Relaxed point defects in Ag2HgSnTe2S2 (C2)

Each is one defect in a periodic cell, named by the atoms that it adds and removes. Nearby atoms may have rearranged, and its site needn't be the most stable one. Unless it was free, the lattice is the bulk crystal's, which may come from another functional.

Ag in place of one Te atom (Ag13Hg6S12Sn6Te11, charge -1), loosely relaxed in r2SCAN+rVV10:
48
Lattice="4.2471 -9.038 5.4972 4.2471 9.038 5.4972 -5.2005 0 10.8962" pbc="T T T"
S 0.414 1.399 1.827
Ag 1.76 2.642 3.43
Ag 1.711 -3.231 3.797
Te -0.307 -1.415 4.66
Hg 4.08 -5.795 5.375
Hg 3.984 0.311 5.442
Hg 4.213 6.114 5.531
Te 1.731 1.825 6.127
Te 1.933 -4.369 6.315
Ag 0.015 -0.26 7.218
S 4.81 -1.347 7.279
S -1.912 1.355 7.51
S 4.892 4.458 7.467
Sn 2.907 3.275 8.219
Sn 3.289 -2.954 8.378
S 1.153 -1.685 8.907
Ag 5.877 -0.091 9.137
S 1.052 4.557 9.099
Ag -0.959 2.979 9.19
Ag -0.821 -3.225 9.345
Te -2.951 -1.541 10.195
Te 3.857 1.597 10.207
Ag 4.756 -4.215 10.322
Hg 1.551 0.064 10.741
Hg 1.722 6.226 11.097
Hg 2.531 -5.19 11.618
Te 6.095 -1.528 11.566
Te -0.648 1.599 11.624
Te -0.431 -4.602 11.697
Ag -2.732 -0.058 12.573
Ag 4.216 2.816 12.718
Ag 4.081 -3.132 12.851
S 2.184 -1.482 12.905
S 2.293 4.49 12.988
Sn 0.231 -2.76 13.637
Sn 0.308 3.253 13.647
Sn 0.365 -8.853 13.7
Sn 6.995 0.142 13.714
S -1.696 -1.478 14.376
S -1.73 4.481 14.351
Ag 3.346 -0.096 14.624
S 5.254 1.526 14.563
Te 1.203 1.545 15.625
Te 1.242 -4.388 15.686
Te 3.628 -1.403 17.133
Ag 1.64 2.842 18.033
Ag 1.519 -3.001 18.113
S 2.655 1.459 19.896

Ag in place of one Te atom (Ag13Hg6S12Sn6Te11, charge -3), loosely relaxed in r2SCAN+rVV10:
48
Lattice="4.2471 -9.038 5.4972 4.2471 9.038 5.4972 -5.2005 0 10.8962" pbc="T T T"
S 0.58 1.791 2.142
Ag 1.513 -2.962 3.648
Ag 2.139 2.881 3.588
Te -0.384 -1.12 4.485
Hg 4.014 0.289 5.477
Hg 4.187 -5.858 5.568
Hg 4.212 6.196 5.7
Te 1.932 -4.322 6.051
Te 1.766 1.843 6.172
Ag -0.04 -0.255 7.121
S 4.746 -1.399 7.28
S 4.968 4.371 7.474
S -1.958 1.361 7.585
Sn 3.187 -3.084 8.287
Sn 2.97 3.247 8.285
S 1.118 -1.673 8.825
Ag 5.93 -0.312 9.243
Ag -0.947 3.039 9.19
S 1.14 4.552 9.171
Ag -0.909 -3.105 9.359
Ag 4.608 -4.325 10.284
Te -2.972 -1.431 10.342
Te 3.951 1.524 10.257
Hg 1.685 -0.069 10.713
Hg 1.88 6.375 11.067
Hg 2.349 -5.474 11.277
Te 5.849 -2.116 11.341
Te -0.467 1.579 11.571
Te -0.496 -4.5 11.716
Ag -2.72 0.229 12.639
Ag 4.368 2.872 12.726
Ag 3.834 -3.568 12.894
S 2.428 4.572 12.932
S 2.294 -1.531 12.962
Sn 6.782 0.464 13.367
Sn 0.491 3.264 13.565
Sn 0.249 -2.707 13.651
Sn 0.337 -8.884 13.757
S -1.678 -1.389 14.324
S -1.377 4.63 14.279
Ag 3.44 0.027 14.596
S 5.194 1.79 14.786
Te 1.233 1.554 15.624
Te 1.236 -4.345 15.667
Te 3.682 -1.387 17.131
Ag 1.539 -2.963 18.133
Ag 1.761 2.774 18.084
S 2.627 1.388 19.996

Ag in place of one Te atom (Ag13Hg6S12Sn6Te11, charge -2, atomic moments summing to 0.7 μB), relaxed in r2SCAN+rVV10:
48
Lattice="4.2471 -9.038 5.4972 4.2471 9.038 5.4972 -5.2005 0 10.8962" pbc="T T T"
S 0.498 1.585 1.943
Ag 1.891 2.776 3.511
Ag 1.577 -3.035 3.73
Te -0.309 -1.202 4.664
Hg 3.992 0.314 5.443
Hg 4.135 -5.84 5.45
Hg 4.227 6.15 5.585
Te 1.947 -4.325 6.166
Te 1.752 1.862 6.16
S 4.786 -1.353 7.248
Ag 0.004 -0.184 7.298
S -1.943 1.401 7.548
S 4.954 4.442 7.473
Sn 3.282 -3.016 8.325
Sn 2.969 3.285 8.264
S 1.17 -1.689 8.887
Ag 5.924 -0.241 9.183
Ag -0.937 3.09 9.158
S 1.142 4.595 9.157
Ag -0.847 -3.164 9.342
Te 3.935 1.554 10.22
Ag 4.704 -4.199 10.346
Te -2.947 -1.488 10.257
Hg 1.65 -0.003 10.739
Hg 1.85 6.328 11.13
Hg 2.431 -5.364 11.338
Te 5.951 -1.874 11.435
Te -0.529 1.607 11.549
Te -0.473 -4.537 11.706
Ag -2.691 0.114 12.579
Ag 4.335 2.845 12.692
Ag 3.906 -3.414 12.916
S 2.253 -1.509 12.947
S 2.377 4.519 12.961
Sn 0.244 -2.735 13.642
Sn 6.904 0.253 13.571
Sn 0.393 3.266 13.585
Sn 0.364 -8.862 13.734
S -1.677 -1.414 14.329
S -1.574 4.538 14.299
Ag 3.391 -0.011 14.623
S 5.24 1.671 14.668
Te 1.216 1.569 15.613
Te 1.227 -4.354 15.676
Te 3.684 -1.387 17.13
Ag 1.552 -2.953 18.116
Ag 1.702 2.81 18.059
S 2.639 1.414 19.939

Ag in place of one Hg atom (Ag13Hg5S12Sn6Te12, charge -1), relaxed in r2SCAN+rVV10:
48
Lattice="4.2471 -9.038 5.4972 4.2471 9.038 5.4972 -5.2005 0 10.8962" pbc="T T T"
S 0.629 1.528 1.952
Ag 1.751 -3.202 3.79
Ag 1.716 2.851 3.767
Te -0.291 -1.444 4.704
Te 2.019 -4.458 6.224
Te 1.972 1.591 6.24
Ag -0.08 -0.171 7.168
S -1.958 1.507 7.408
S 4.874 -1.493 7.485
S 4.897 4.525 7.451
Sn 2.979 -8.771 8.232
Sn 2.919 -2.777 8.171
Sn 2.966 3.268 8.219
S 1.011 -1.501 8.988
S 1.027 4.516 8.978
Ag -0.887 -3.17 9.223
Ag -0.918 2.909 9.216
Ag 5.996 -0.14 9.268
Te -2.903 -1.389 10.148
Te 3.933 -4.403 10.196
Te 3.947 1.611 10.218
Hg 1.653 -5.839 10.935
Hg 1.649 0.192 10.935
Hg 1.648 6.219 10.935
Te -0.631 -4.422 11.688
Te 6.213 -1.404 11.747
Te -0.646 1.597 11.673
Ag -2.707 -0.146 12.647
Ag 4.173 -3.17 12.676
Ag 4.224 2.912 12.685
S 2.286 -1.493 12.904
S 2.278 4.521 12.908
Sn 0.323 -8.769 13.646
Sn 0.38 -2.78 13.705
Sn 0.338 3.269 13.655
S -1.575 -1.506 14.413
S -1.591 4.526 14.431
S 5.258 1.497 14.483
Ag 3.373 -0.176 14.736
Te 1.336 1.604 15.648
Te 1.291 -4.455 15.662
Ag -0.946 -5.934 16.389
Hg -0.947 0.158 16.383
Hg -0.947 6.235 16.382
Te 3.593 -1.455 17.19
Ag 1.525 -3.202 18.101
Ag 1.587 2.839 18.137
S 2.674 1.52 19.947

Ag in place of one Sn atom (Ag13Hg6S12Sn5Te12, charge -3), loosely relaxed in r2SCAN+rVV10:
48
Lattice="4.2471 -9.038 5.4972 4.2471 9.038 5.4972 -5.2005 0 10.8962" pbc="T T T"
S 0.834 1.493 2.042
Ag 1.582 -3.112 3.84
Ag 1.762 2.942 3.779
Te -0.318 -1.302 4.673
Hg 4.139 0.191 5.5
Hg 4.16 6.316 5.514
Hg 4.41 -6.012 5.733
Te 2.061 -4.5 6.201
Te 1.89 1.633 6.273
Ag -0.124 -0.224 7.167
S -1.985 1.528 7.394
S 4.908 4.535 7.448
S 4.845 -1.506 7.462
Ag 2.949 -8.601 8.212
Sn 2.947 -2.824 8.217
Sn 2.951 3.314 8.213
S 1.05 -1.511 8.985
S 0.996 4.528 8.999
Ag -0.853 -3.183 9.199
Ag -0.898 2.855 9.216
Ag 6.011 -0.23 9.292
Te -2.89 -1.442 10.112
Te 3.833 -4.495 10.241
Te 4.015 1.643 10.167
Hg 1.481 -6.003 10.687
Hg 1.762 0.194 10.926
Hg 1.749 6.31 10.913
Te -0.652 -4.397 11.698
Te -0.571 1.538 11.655
Te 6.226 -1.321 11.772
Ag 4.306 -3.122 12.61
Ag -2.637 -0.223 12.589
Ag 4.142 2.938 12.673
S 2.306 -1.528 12.896
S 2.229 4.546 12.902
Sn 0.349 -8.778 13.662
Sn 0.35 -2.748 13.665
Sn 0.352 3.23 13.666
S -1.606 -1.531 14.442
S 5.063 1.476 14.4
S -1.523 4.546 14.439
Ag 3.329 -0.238 14.764
Te 1.351 -4.391 15.645
Te 1.275 1.546 15.685
Te 3.598 -1.462 17.232
Ag 1.59 2.85 18.134
Ag 1.535 -3.187 18.152
S 2.681 1.517 19.947

Ag in place of one Sn atom (Ag13Hg6S12Sn5Te12, charge -2, atomic moments summing to 0.7 μB), loosely relaxed in r2SCAN+rVV10:
48
Lattice="4.2471 -9.038 5.4972 4.2471 9.038 5.4972 -5.2005 0 10.8962" pbc="T T T"
S 0.831 1.448 2.017
Ag 1.75 2.899 3.773
Ag 1.588 -3.125 3.851
Te -0.309 -1.28 4.67
Hg 4.146 0.18 5.488
Hg 4.154 6.33 5.494
Hg 4.386 -6.013 5.712
Te 2.036 -4.486 6.219
Te 1.894 1.618 6.268
Ag -0.127 -0.22 7.175
S -1.979 1.523 7.398
S 4.855 -1.506 7.454
S 4.89 4.559 7.456
Ag 2.952 -8.551 8.221
Sn 2.947 -2.797 8.219
Sn 2.949 3.3 8.215
S 1.039 -1.508 8.991
S 1.019 4.563 8.992
Ag -0.859 -3.181 9.207
Ag -0.864 2.89 9.177
Ag 6.012 -0.226 9.283
Te -2.895 -1.442 10.124
Te 3.851 -4.49 10.218
Te 4.005 1.628 10.173
Hg 1.501 -6.013 10.712
Hg 1.753 0.178 10.944
Hg 1.751 6.334 10.941
Te -0.564 1.575 11.633
Te -0.642 -4.433 11.685
Te 6.222 -1.293 11.779
Ag 4.305 -3.134 12.592
Ag -2.564 -0.201 12.589
Ag 4.154 2.904 12.677
S 2.302 -1.554 12.903
S 2.254 4.538 12.897
Sn 0.349 -8.781 13.667
Sn 0.35 -2.787 13.664
Sn 0.349 3.252 13.663
S -1.6 -1.555 14.438
S 5.066 1.435 14.421
S -1.552 4.536 14.441
Ag 3.265 -0.215 14.765
Te 1.34 -4.425 15.654
Te 1.266 1.577 15.697
Te 3.601 -1.454 17.222
Ag 1.545 -3.184 18.14
Ag 1.562 2.875 18.163
S 2.671 1.512 19.946

Hg in place of one S atom (Ag12Hg7S11Sn6Te12, charge +2), relaxed in r2SCAN+rVV10:
48
Lattice="4.2471 -9.038 5.4972 4.2471 9.038 5.4972 -5.2005 0 10.8962" pbc="T T T"
Hg 1.021 1.733 1.924
Ag 1.717 -3.179 3.747
Ag 2.057 3.174 4.201
Te -0.3 -1.429 4.634
Hg 4.238 0.193 5.548
Hg 4.215 6.21 5.632
Te 1.845 -4.42 6.244
Te 1.907 1.501 6.299
Ag -0.171 -0.294 7.148
S -1.976 1.459 7.415
S 4.857 -1.507 7.477
S 4.89 4.46 7.468
Sn 2.857 -8.815 8.17
Sn 2.921 -2.758 8.207
Sn 2.943 3.232 8.24
S 1.004 -1.496 8.995
Ag -0.873 3.003 9.004
S 1.049 4.568 8.995
Ag -0.947 -3.057 9.266
Ag 5.857 -0.217 9.365
Te 3.859 -4.585 10.089
Te -2.981 -1.358 10.267
Te 3.927 1.607 10.261
Hg 1.547 -5.941 10.954
Hg 1.645 0.156 10.968
Hg 1.678 6.227 11.031
Te -0.595 1.781 11.568
Te -0.673 -4.447 11.666
Te 6.108 -1.529 11.763
Ag 4.13 -3.414 12.569
Ag -2.096 -0.215 12.588
S 2.339 -1.606 12.849
Ag 4.149 2.816 12.766
S 2.336 4.557 12.953
Sn 0.385 -2.814 13.633
Sn 0.315 -8.781 13.696
Sn 0.396 3.305 13.698
S -1.461 4.731 14.334
S -1.531 -1.588 14.508
S 5.162 1.41 14.511
Ag 3.234 -0.192 14.653
Te 1.309 -4.481 15.663
Te 1.308 1.577 15.66
Hg -1.168 -5.612 16.03
Te 3.628 -1.371 17.145
Ag 1.568 -3.063 18.021
Ag 1.607 2.828 18.143
S 2.568 1.426 19.969

Hg in place of one S atom (Ag12Hg7S11Sn6Te12, charge -2), loosely relaxed in r2SCAN+rVV10:
48
Lattice="4.2471 -9.038 5.4972 4.2471 9.038 5.4972 -5.2005 0 10.8962" pbc="T T T"
Ag 1.129 -3.406 3.844
Ag 2.102 3.32 4.355
Te -0.667 -1.444 4.699
Hg 3.942 -0.003 5.278
Te 1.915 -4.598 6.23
Te 1.794 1.485 6.325
Ag -0.251 -0.431 7.217
S -2.004 1.493 7.301
S 4.857 4.387 7.284
S 4.838 -1.599 7.435
Sn 3.009 -8.452 8.167
Sn 2.907 -2.842 8.16
Sn 2.942 3.198 8.188
S 1.064 -1.538 9.027
S 0.982 4.408 8.961
Ag -1.156 2.972 9.103
Ag -1.009 -3.141 9.302
Ag 5.962 -0.41 9.338
Te 3.722 -4.822 9.946
Te 4.177 1.673 10.123
Te -2.778 -1.164 10.222
Hg 1.167 -5.961 10.748
Hg 1.321 6.249 10.856
Hg 2.12 0.046 11.058
Te -0.257 1.633 11.49
Te -0.662 -4.262 11.81
Te 6.255 -1.484 11.839
Ag 4.423 -3.686 12.298
S 2.823 -1.738 12.663
Hg -3.722 2.169 12.654
Ag 4.081 2.753 12.741
Ag -1.897 -0.087 12.754
S 2.31 4.544 12.914
Sn 0.345 -2.051 13.527
Sn 0.334 -8.754 13.628
Sn 0.463 3.207 13.701
S -1.298 4.71 14.431
S 4.959 1.269 14.506
S -2.269 -1.636 14.559
Ag 3.182 -0.534 14.784
Te 1.307 -4.125 15.432
Te 1.163 1.346 15.67
Hg -0.97 -5.529 15.942
Hg -0.771 6.529 16.585
Te 3.344 -1.499 17.374
Ag 1.692 2.825 17.977
Ag 1.369 -3.517 18.141
S 2.609 1.467 19.912

Hg in place of one S atom (Ag12Hg7S11Sn6Te12, charge +1, atomic moments summing to 0.7 μB), loosely relaxed in r2SCAN+rVV10:
48
Lattice="4.2471 -9.038 5.4972 4.2471 9.038 5.4972 -5.2005 0 10.8962" pbc="T T T"
Hg 1.17 1.903 1.897
Ag 1.66 -3.186 3.787
Ag 2.072 3.213 4.248
Te -0.324 -1.38 4.616
Hg 4.197 0.184 5.547
Hg 4.194 6.28 5.673
Te 1.873 -4.48 6.25
Te 1.886 1.51 6.326
Ag -0.194 -0.314 7.152
S -1.988 1.466 7.405
S 4.841 -1.536 7.471
S 4.906 4.464 7.453
Sn 2.912 -8.661 8.11
Sn 2.915 -2.8 8.21
Sn 2.958 3.25 8.243
S 1.014 -1.503 8.992
Ag -0.847 3.004 8.971
S 1.073 4.587 8.994
Ag -0.95 -3.05 9.279
Ag 5.877 -0.287 9.369
Te 3.824 -4.616 10.115
Te 3.989 1.616 10.231
Te -2.976 -1.343 10.272
Hg 1.485 -5.996 10.877
Hg 1.696 0.186 10.931
Hg 1.705 6.262 11.029
Te -0.533 1.79 11.55
Te -0.69 -4.456 11.669
Te 6.088 -1.507 11.807
Ag 4.094 -3.408 12.584
Ag -2.063 -0.186 12.579
S 2.3 -1.598 12.819
Ag 4.122 2.797 12.76
S 2.338 4.559 12.966
Sn 0.356 -2.797 13.623
Sn 0.314 -8.786 13.69
Sn 0.402 3.302 13.705
S -1.425 4.75 14.378
S -1.575 -1.592 14.498
S 5.082 1.362 14.515
Ag 3.215 -0.301 14.698
Te 1.333 -4.452 15.617
Te 1.29 1.532 15.654
Hg -1.12 -5.639 16.041
Te 3.61 -1.427 17.201
Ag 1.529 -3.138 18.049
Ag 1.599 2.794 18.121
S 2.567 1.415 19.963

Hg in place of one S atom (Ag12Hg7S11Sn6Te12, charge -1, atomic moments summing to 0.6 μB), loosely relaxed in r2SCAN+rVV10:
48
Lattice="4.2471 -9.038 5.4972 4.2471 9.038 5.4972 -5.2005 0 10.8962" pbc="T T T"
Hg 1.607 1.775 2.289
Ag 1.524 -3.018 3.651
Te -0.398 -1.179 4.451
Ag 2.132 3.391 4.486
Hg 4.148 0.142 5.528
Hg 4.184 6.39 5.735
Hg 3.855 -6.356 5.809
Te 1.787 -4.31 6.103
Te 1.88 1.514 6.39
Ag -0.232 -0.396 7.091
S 4.829 -1.612 7.418
S -2.014 1.434 7.353
S 4.863 4.466 7.406
Sn 2.862 -8.379 7.861
Sn 2.857 -2.83 8.148
Sn 2.949 3.246 8.286
Ag -1.009 3.136 8.91
S 1.03 -1.459 8.981
S 1.051 4.586 8.97
Ag -0.981 -2.976 9.221
Ag 5.953 -0.41 9.268
Te 3.731 -4.709 10.027
Te 4.094 1.577 10.193
Te -2.996 -1.291 10.25
Hg 1.361 -6.094 10.797
Hg 1.778 6.332 10.926
Hg 1.861 0.106 11.015
Te -0.339 1.812 11.407
Te -0.7 -4.42 11.61
Te 6.021 -1.491 11.772
Ag 4.119 -3.494 12.472
Ag -1.743 -0.205 12.473
Ag 4.156 2.926 12.638
S 2.297 -1.712 12.841
S 2.306 4.608 12.927
Sn 0.266 -8.813 13.619
Sn 0.389 3.313 13.644
Sn 0.363 -2.935 13.707
S -1.56 -1.618 14.445
S 4.945 1.373 14.399
S -1.371 4.811 14.387
Ag 3.207 -0.393 14.708
Te 1.23 1.493 15.571
Te 1.014 -4.736 15.691
Te 3.592 -1.534 17.166
Ag 1.513 -3.303 17.969
Ag 1.572 2.823 17.997
S 2.514 1.389 19.805

Hg in place of one Te atom (Ag12Hg7S12Sn6Te11, charge +2), loosely relaxed in r2SCAN+rVV10:
48
Lattice="4.2471 -9.038 5.4972 4.2471 9.038 5.4972 -5.2005 0 10.8962" pbc="T T T"
S 0.522 1.591 2.012
Ag 1.751 -3.123 3.684
Ag 1.745 2.803 3.756
Te -0.312 -1.453 4.684
Hg 4.187 -5.771 5.442
Hg 4.169 0.184 5.458
Hg 4.265 6.14 5.538
Te 1.942 -4.354 6.222
Te 1.877 1.605 6.217
Ag -0.048 -0.265 7.152
S 4.92 -1.511 7.399
S 4.938 4.46 7.448
S -1.893 1.416 7.547
Sn 2.899 -8.839 8.224
Sn 3.03 -2.785 8.217
Sn 2.992 3.229 8.212
S 1.135 -1.456 8.969
S 1.058 4.501 8.956
Ag -0.844 -2.978 9.133
Ag 5.956 -0.087 9.108
Ag -0.832 2.889 9.279
Te -2.92 -1.41 10.238
Te 3.978 1.611 10.226
Hg 3.852 -4.549 10.454
Hg 1.653 0.271 10.931
Hg 1.663 6.163 10.998
Hg 1.452 -6.203 11.15
Te -0.578 -4.371 11.559
Te 6.229 -1.377 11.59
Te -0.651 1.586 11.706
Ag -2.773 -0.023 12.672
Ag 4.207 2.941 12.669
S 2.296 -1.562 12.8
Ag 4.325 -2.943 12.885
S 2.27 4.532 12.969
Sn 0.323 -8.848 13.711
Sn 0.37 -2.782 13.671
Sn 0.321 3.266 13.684
S -1.577 -1.493 14.353
S -1.659 4.511 14.444
S 5.227 1.501 14.456
Ag 3.292 -0.169 14.625
Te 1.336 -4.455 15.656
Te 1.295 1.55 15.656
Te 3.637 -1.401 17.127
Ag 1.658 -3.133 18.097
Ag 1.7 2.881 18.055
S 2.676 1.527 19.914

Hg in place of one Te atom (Ag12Hg7S12Sn6Te11, charge -2), loosely relaxed in r2SCAN+rVV10:
48
Lattice="4.2471 -9.038 5.4972 4.2471 9.038 5.4972 -5.2005 0 10.8962" pbc="T T T"
S 0.622 1.87 2.169
Ag 1.583 -3.047 3.692
Ag 1.982 2.965 3.845
Te -0.314 -1.155 4.449
Hg 4.168 0.239 5.398
Hg 4.234 -5.799 5.554
Hg 4.242 6.11 5.565
Te 1.966 -4.317 6.123
Te 1.881 1.672 6.237
Ag -0.188 -0.205 7.065
S 4.809 -1.388 7.282
S 5.001 4.402 7.434
S -2.02 1.451 7.549
Sn 3.027 3.248 8.241
Sn 3.159 -2.95 8.325
S 1.028 -1.585 8.757
Ag -0.918 2.962 9.216
S 1.161 4.457 9.234
Ag 5.904 -0.299 9.267
Ag -0.967 -3.042 9.353
Te 3.955 1.563 10.254
Te -2.995 -1.376 10.355
Hg 1.593 0.107 10.526
Hg 4.25 -4.309 10.762
Hg 2.081 -5.879 10.875
Hg 1.927 6.398 11.066
Te 5.898 -2.098 11.387
Te -0.46 -4.525 11.632
Te -0.548 1.561 11.622
Ag -2.796 0.169 12.72
Ag 4.344 2.916 12.703
S 2.243 -1.497 12.813
S 2.407 4.59 12.938
Sn 7 0.363 13.25
Ag 4.013 -3.042 13.447
Sn 0.289 -2.747 13.585
Sn 0.465 3.278 13.554
Sn 0.305 -8.844 13.757
S -1.454 4.606 14.248
S -1.636 -1.45 14.308
Ag 3.36 -0.159 14.632
S 5.217 1.55 14.57
Te 1.291 -4.344 15.613
Te 1.308 1.608 15.602
Te 3.709 -1.414 17.153
Ag 1.535 -2.99 18.079
Ag 1.807 2.808 18.106
S 2.599 1.408 20.023

Hg in place of one Te atom (Ag12Hg7S12Sn6Te11, charge +1, atomic moments summing to 0.7 μB), loosely relaxed in r2SCAN+rVV10:
48
Lattice="4.2471 -9.038 5.4972 4.2471 9.038 5.4972 -5.2005 0 10.8962" pbc="T T T"
S 0.518 1.608 2.006
Ag 1.781 -3.15 3.698
Ag 1.767 2.794 3.758
Te -0.296 -1.459 4.655
Hg 4.152 -5.741 5.443
Hg 4.186 0.17 5.48
Hg 4.246 6.135 5.54
Te 1.902 1.605 6.227
Te 1.959 -4.301 6.257
Ag -0.075 -0.257 7.126
S 4.924 -1.482 7.374
S 4.936 4.466 7.45
S -1.919 1.4 7.552
Sn 2.899 -8.825 8.225
Sn 2.988 3.236 8.211
Sn 3.124 -2.838 8.359
S 1.113 -1.491 8.912
S 1.064 4.504 8.987
Ag -0.871 -2.996 9.141
Ag 5.927 -0.052 9.097
Ag -0.837 2.888 9.253
Te -2.936 -1.415 10.242
Te 3.934 1.61 10.234
Hg 3.889 -4.654 10.635
Hg 1.601 0.2 10.821
Hg 1.684 6.185 11.007
Hg 1.479 -6.166 11.147
Te -0.585 -4.371 11.574
Te 6.217 -1.36 11.581
Te -0.643 1.594 11.691
Ag -2.768 -0.001 12.663
Ag 4.25 2.949 12.657
S 2.292 -1.552 12.788
Ag 4.341 -2.919 12.922
S 2.281 4.527 12.955
Sn 0.307 -8.851 13.715
Sn 0.37 -2.771 13.658
Sn 0.325 3.272 13.671
S -1.573 -1.481 14.34
S -1.656 4.526 14.418
S 5.22 1.504 14.463
Ag 3.3 -0.179 14.616
Te 1.329 -4.459 15.632
Te 1.299 1.556 15.626
Te 3.636 -1.406 17.125
Ag 1.689 2.865 18.037
Ag 1.616 -3.137 18.072
S 2.673 1.539 19.915

Hg in place of one Ag atom (Ag11Hg7S12Sn6Te12, charge +1), loosely relaxed in r2SCAN+rVV10:
48
Lattice="4.2471 -9.038 5.4972 4.2471 9.038 5.4972 -5.2005 0 10.8962" pbc="T T T"
S 0.665 1.521 1.974
Ag 1.713 -3.205 3.798
Ag 1.711 2.877 3.81
Te -0.289 -1.426 4.715
Hg 4.253 0.257 5.558
Hg 4.185 6.173 5.551
Te 1.953 -4.459 6.261
Te 1.933 1.592 6.258
Ag -0.092 -0.175 7.188
S 4.881 -1.502 7.444
S -1.967 1.503 7.392
S 4.896 4.501 7.468
Sn 2.956 -8.804 8.228
Sn 2.948 -2.753 8.208
Sn 2.939 3.271 8.227
S 1.003 -1.514 8.986
S 1.012 4.531 8.996
Ag -0.923 2.92 9.133
Ag -0.811 -3.241 9.235
Ag 5.947 -0.168 9.262
Te -2.939 -1.5 10.108
Te 3.936 -4.404 10.207
Te 3.96 1.622 10.213
Hg 1.649 -5.818 10.924
Hg 1.71 0.136 10.919
Hg 1.645 6.226 10.936
Te -0.555 1.678 11.617
Te -0.66 -4.466 11.708
Te 6.184 -1.405 11.74
Hg -2.561 -0.119 12.5
Ag 4.162 -3.178 12.69
Ag 4.143 2.848 12.708
S 2.281 -1.498 12.915
S 2.273 4.532 12.922
Sn 0.329 -8.756 13.642
Sn 0.341 -2.757 13.636
Sn 0.359 3.282 13.73
S -1.614 -1.492 14.438
S -1.599 4.52 14.444
S 5.279 1.504 14.484
Ag 3.415 -0.184 14.716
Te 1.336 -4.39 15.655
Te 1.365 1.565 15.651
Hg -0.96 -5.799 16.341
Te 3.599 -1.427 17.192
Ag 1.566 -3.171 18.142
Ag 1.553 2.804 18.132
S 2.648 1.494 19.958

Hg in place of one Sn atom (Ag12Hg7S12Sn5Te12, charge -2), loosely relaxed in r2SCAN+rVV10:
48
Lattice="4.2471 -9.038 5.4972 4.2471 9.038 5.4972 -5.2005 0 10.8962" pbc="T T T"
S 0.833 1.514 1.999
Ag 1.658 -3.156 3.814
Ag 1.753 2.932 3.784
Te -0.277 -1.381 4.743
Hg 4.159 0.2 5.493
Hg 4.2 6.307 5.515
Te 2.049 -4.496 6.215
Te 1.902 1.629 6.263
Ag -0.114 -0.188 7.207
S 4.85 -1.506 7.447
S -1.985 1.534 7.394
S 4.896 4.538 7.445
Hg 2.951 -8.695 8.212
Sn 2.949 -2.807 8.217
Sn 2.949 3.307 8.212
S 1.047 -1.512 9
S 1.006 4.532 8.999
Ag -0.849 -3.185 9.199
Ag -0.881 2.853 9.211
Ag 6.001 -0.19 9.253
Te -2.888 -1.438 10.113
Te 3.846 -4.49 10.227
Te 4.003 1.644 10.177
Hg 1.501 -5.954 10.757
Hg 1.742 0.204 10.93
Hg 1.707 6.303 10.91
Te -0.667 -4.401 11.698
Te 6.186 -1.4 11.702
Te -0.58 1.562 11.662
Ag 4.23 -3.162 12.637
Ag -2.623 -0.22 12.583
Ag 4.148 2.93 12.672
S 2.296 -1.516 12.9
S 2.244 4.548 12.9
Sn 0.349 -8.774 13.662
Sn 0.351 -2.751 13.663
Sn 0.351 3.252 13.664
S -1.595 -1.523 14.439
S 5.066 1.498 14.445
S -1.54 4.545 14.441
Ag 3.313 -0.23 14.773
Te 1.366 -4.393 15.644
Te 1.285 1.571 15.678
Hg -0.808 -5.96 16.562
Te 3.594 -1.459 17.23
Ag 1.573 2.849 18.139
Ag 1.531 -3.19 18.152
S 2.681 1.524 19.946

Hg in place of one Sn atom (Ag12Hg7S12Sn5Te12, charge -1, atomic moments summing to 0.7 μB), loosely relaxed in r2SCAN+rVV10:
48
Lattice="4.2471 -9.038 5.4972 4.2471 9.038 5.4972 -5.2005 0 10.8962" pbc="T T T"
S 0.812 1.482 1.994
Ag 1.667 -3.16 3.83
Ag 1.745 2.915 3.751
Te -0.261 -1.397 4.79
Hg 4.167 0.186 5.492
Hg 4.203 6.3 5.487
Hg 4.389 -5.941 5.68
Te 2.033 -4.481 6.234
Te 1.91 1.633 6.245
Ag -0.104 -0.148 7.237
S 4.864 -1.518 7.442
S -1.989 1.528 7.393
S 4.883 4.561 7.464
Hg 2.956 -8.78 8.199
Sn 2.946 -2.78 8.224
Sn 2.947 3.294 8.218
S 1.027 -1.518 9.009
S 1.027 4.572 8.994
Ag -0.845 2.9 9.14
Ag -0.862 -3.198 9.207
Ag 5.986 -0.134 9.208
Te -2.887 -1.439 10.135
Te 3.852 -4.494 10.205
Te 3.981 1.64 10.2
Hg 1.495 -5.948 10.761
Hg 1.729 0.176 10.953
Hg 1.699 6.315 10.965
Te 6.164 -1.414 11.643
Te -0.58 1.592 11.619
Te -0.674 -4.428 11.7
Ag 4.231 -3.186 12.613
Ag -2.565 -0.176 12.594
Ag 4.155 2.927 12.698
S 2.3 -1.537 12.913
S 2.242 4.534 12.902
Sn 0.347 -8.786 13.673
Sn 0.352 -2.78 13.663
Sn 0.343 3.24 13.663
S -1.588 -1.537 14.433
S 5.106 1.482 14.432
S -1.551 4.533 14.436
Ag 3.29 -0.173 14.748
Te 1.367 -4.417 15.644
Te 1.281 1.59 15.704
Te 3.587 -1.431 17.204
Ag 1.558 -3.191 18.137
Ag 1.542 2.869 18.193
S 2.681 1.523 19.962
